Relaxed structures from a DFT study of these cases:
- perovskite BaTiO3 with 1 Ba for Ti and 1 O vacancy in 8 formula units; lowest arrangement found, stress-free
- rock-salt BaO; stress-free

They can include metastable forms, forms that only their symmetry keeps from distorting, and reference structures, such as a clean host or a free molecule. Many lattices were held, and may come from another functional. Learned potentials proposed many of the starting structures, and made any amorphous part.

A crystal, started in the perovskite structure (9 Ba, 23 O and 7 Ti atoms), loosely relaxed in PBEsol with the lattice free:
39
Lattice="8.0256 0.0382 0.0129 0.0382 8.0308 -0.0108 0.0124 -0.0109 8.8686" pbc="T T T"
O 5.916 2.071 0.036
Ba 8.043 8.017 0.073
Ba 0.084 3.955 0.298
O 2.073 5.921 0.322
Ba 4.038 7.912 0.301
Ba 3.992 4 0.456
O 8.008 1.971 2.094
O 6.059 8.012 2.086
O 3.991 1.96 2.15
O 2.002 3.869 2.172
O 6.031 4.001 2.151
O 4.121 5.991 2.176
O 8.053 5.997 2.204
Ti 1.915 6.079 2.243
O 2.033 7.967 2.192
Ti 6.072 1.915 2.281
Ti 2.008 1.972 2.347
Ti 6.019 5.983 2.351
O 2.012 1.957 4.116
O 5.996 1.993 4.053
O 2.122 5.868 4.108
O 6.036 5.979 4.121
Ba 4.063 3.926 4.179
Ba 7.993 3.982 4.365
Ba 4.045 8.029 4.353
Ba 8.024 8.034 4.468
O 1.702 0.281 6.498
O 7.711 6.309 6.517
O 6.971 1.057 6.596
O 4.015 1.97 6.591
O 1.296 3.418 6.602
O 6.02 3.985 6.601
O 4.584 6.718 6.61
Ba 2.162 5.838 6.666
Ti 2.184 1.907 7.008
Ti 6.086 5.816 7.016
Ti 5.799 2.199 7.096
O 2.057 1.882 8.833
O 6.106 5.94 8.841

A crystal, started in the perovskite structure (Ba9Ti7O23), relaxed in PBEsol with the lattice free:
{"group": "Cm", "cell": {"a": 11.299, "b": 11.407, "c": 8.869, "beta": 90.23}, "sites": [["Ba", "2a", 0.0016, 0, 0.5453], ["Ba", "2a", 0.0022, 0.5, 0.9976], ["Ba", "2a", 0.2322, 0, 0.2462], ["Ba", "2a", 0.4932, 0.5, 0.9651], ["Ba", "2a", 0.4993, 0, 0.5021], ["Ba", "4b", 0.2434, 0.2452, 0.5284], ["Ba", "4b", 0.2509, 0.253, 0.9855], ["O", "2a", 0.132, 0.5, 0.2367], ["O", "2a", 0.2361, 0, 0.9578], ["O", "2a", 0.2419, 0, 0.5309], ["O", "2a", 0.2512, 0.5, 0.9504], ["O", "2a", 0.2603, 0.5, 0.4972], ["O", "4b", 0.1182, 0.1314, 0.7393], ["O", "4b", 0.1234, 0.3767, 0.7293], ["O", "4b", 0.1352, 0.2041, 0.2392], ["O", "4b", 0.3726, 0.1244, 0.7421], ["O", "4b", 0.3742, 0.3736, 0.7361], ["O", "4b", 0.3744, 0.3754, 0.2374], ["O", "4b", 0.4138, 0.1269, 0.2275], ["O", "4b", 0.4918, 0.2487, 0.4904], ["O", "4b", 0.4982, 0.2506, 0.9583], ["Ti", "2a", 0.2415, 0.5, 0.7506], ["Ti", "2a", 0.262, 0, 0.7476], ["Ti", "2a", 0.2769, 0.5, 0.2935], ["Ti", "4b", 0.4851, 0.2579, 0.2846], ["Ti", "4b", 0.4993, 0.2513, 0.7588]]}

A crystal, started in the perovskite structure (Ba9Ti7O23), relaxed in r2SCAN+rVV10 with the lattice free:
{"group": "Cm", "cell": {"a": 11.35, "b": 11.449, "c": 8.888, "beta": 90.23}, "sites": [["Ba", "2a", 0.0015, 0.5, 0.9959], ["Ba", "2a", 0.0019, 0, 0.5434], ["Ba", "2a", 0.231, 0, 0.2457], ["Ba", "2a", 0.4936, 0.5, 0.9671], ["Ba", "2a", 0.4987, 0, 0.5021], ["Ba", "4b", 0.2437, 0.2456, 0.5267], ["Ba", "4b", 0.2505, 0.2536, 0.9851], ["O", "2a", 0.1327, 0.5, 0.236], ["O", "2a", 0.2378, 0, 0.957], ["O", "2a", 0.2423, 0, 0.5313], ["O", "2a", 0.2518, 0.5, 0.95], ["O", "2a", 0.2603, 0.5, 0.4967], ["O", "4b", 0.1182, 0.1319, 0.7398], ["O", "4b", 0.124, 0.3771, 0.7303], ["O", "4b", 0.1339, 0.2046, 0.2391], ["O", "4b", 0.3731, 0.124, 0.7418], ["O", "4b", 0.3747, 0.3733, 0.7362], ["O", "4b", 0.3747, 0.3758, 0.2387], ["O", "4b", 0.4128, 0.1276, 0.2292], ["O", "4b", 0.492, 0.2493, 0.4905], ["O", "4b", 0.498, 0.2505, 0.9579], ["Ti", "2a", 0.2412, 0.5, 0.7508], ["Ti", "2a", 0.2627, 0, 0.7473], ["Ti", "2a", 0.2766, 0.5, 0.2933], ["Ti", "4b", 0.4846, 0.2578, 0.2849], ["Ti", "4b", 0.4991, 0.2519, 0.7588]]}

A crystal, started in the perovskite structure (Ba9Ti7O23), relaxed in LDA with the lattice free:
{"group": "Cm", "cell": {"a": 11.187, "b": 11.296, "c": 8.723, "beta": 90.24}, "sites": [["Ba", "2a", 0.0012, 0.5, 0.9954], ["Ba", "2a", 0.0014, 0, 0.5421], ["Ba", "2a", 0.2288, 0, 0.2456], ["Ba", "2a", 0.4932, 0.5, 0.9671], ["Ba", "2a", 0.4983, 0, 0.5015], ["Ba", "4b", 0.2438, 0.2456, 0.526], ["Ba", "4b", 0.2516, 0.2533, 0.9854], ["O", "2a", 0.1289, 0.5, 0.2372], ["O", "2a", 0.2362, 0, 0.9591], ["O", "2a", 0.2423, 0, 0.5297], ["O", "2a", 0.2516, 0.5, 0.9538], ["O", "2a", 0.2599, 0.5, 0.4967], ["O", "4b", 0.119, 0.1303, 0.7395], ["O", "4b", 0.1233, 0.3761, 0.7303], ["O", "4b", 0.1375, 0.2075, 0.2407], ["O", "4b", 0.373, 0.1251, 0.7426], ["O", "4b", 0.374, 0.3746, 0.7363], ["O", "4b", 0.3752, 0.3755, 0.2358], ["O", "4b", 0.4117, 0.1256, 0.2284], ["O", "4b", 0.4919, 0.2493, 0.4913], ["O", "4b", 0.4985, 0.2513, 0.9613], ["Ti", "2a", 0.2436, 0.5, 0.7509], ["Ti", "2a", 0.2602, 0, 0.7475], ["Ti", "2a", 0.2756, 0.5, 0.2905], ["Ti", "4b", 0, 0.2496, 0.7584], ["Ti", "4b", 0.4854, 0.2569, 0.2827]]}
